Orthorhombic WRuAl2 from first principles

This crystal was modelled from WRuIr2 (Cmcm; itself a constructed crystal) by replacing Ir by Al.

How was it computed?
The DFT code relaxed the cell in PBEsol, with the DFT code's soft PAW datasets, plane waves to 420 eV, Gaussian smearing of 0.1 eV. A copy was also relaxed with the hybrid HSE06 and the machine-learned potential PET-MAD-S 1.6.

Computing times, on virtual CPUs of a shared AMD EPYC server
Method | k-points | One run
PBEsol | 8×8×9 | 40 s on 1 CPU
r2SCAN | 8×8×9 | 36 s on 1 CPU
HSE06 | 7×7×7 | 56 s on 4 CPUs
PET-MAD-S 1.6 | n/a | under 1 s on 1 CPU
PBEsol+DMFT (w2dynamics) | 8×8×8 | not given
One run is the wall time to compute the 8-atom cell from scratch, at fixed geometry with those k-points, plus any analysis of its bands, orbitals and charges, which differs between methods. DMFT's k-points and times are for primitive cells, which can have fewer atoms, and one run covers its bands and all the iterations of its loop.

A machine-learned potential finds that this structure, once disturbed, distorts and gains at least 109 meV per atom. HSE06 tends to make a metal's bands too wide and its moments too large, so a GGA is often nearer to measurement. The density of states is a broadened average over interpolated bands, and can be 20% or more from the value at the Fermi level itself.

Where are the atoms?
{"space_group": "Cmcm (No. 63)", "abc_angstrom": [5.961, 8.94, 4.289], "angles": [90, 90, 90], "sites": [["Ru", "4c", 0, 0.6744, 0.25], ["W", "4c", 0, 0.1473, 0.25], ["Al", "8g", 0.2306, 0.4082, 0.25]]}

What does the calculation predict?
Method | Volume per atom (Å³) | Bulk modulus (GPa) | Density of states at E_F (states/eV per atom) | Highest phonon at Γ (cm⁻¹)
PBEsol | 14.29 | n/a | 0.78 | 386
HSE06 | 14.33 | n/a | 0.56 | n/a
PET-MAD-S 1.6 | 14.47 | 184 | n/a | 383

It has no band gap in PBEsol, and the states at the Fermi level are mainly W d and Ru d. It has none in HSE06 either. Dynamical mean-field theory (PBEsol+DMFT in w2dynamics; U = 4.7 eV and J = 0.62 eV on Ru d) describes the paramagnet at 600 K. Such results depend on U and J. The paramagnet is a Fermi liquid. It has a mass enhancement of 1.1 and no large unscreened d moment.

What is known of its stability?
At 0 K, PBEsol finds it unstable, with imaginary vibration at the zone centre (down to 46i cm⁻¹).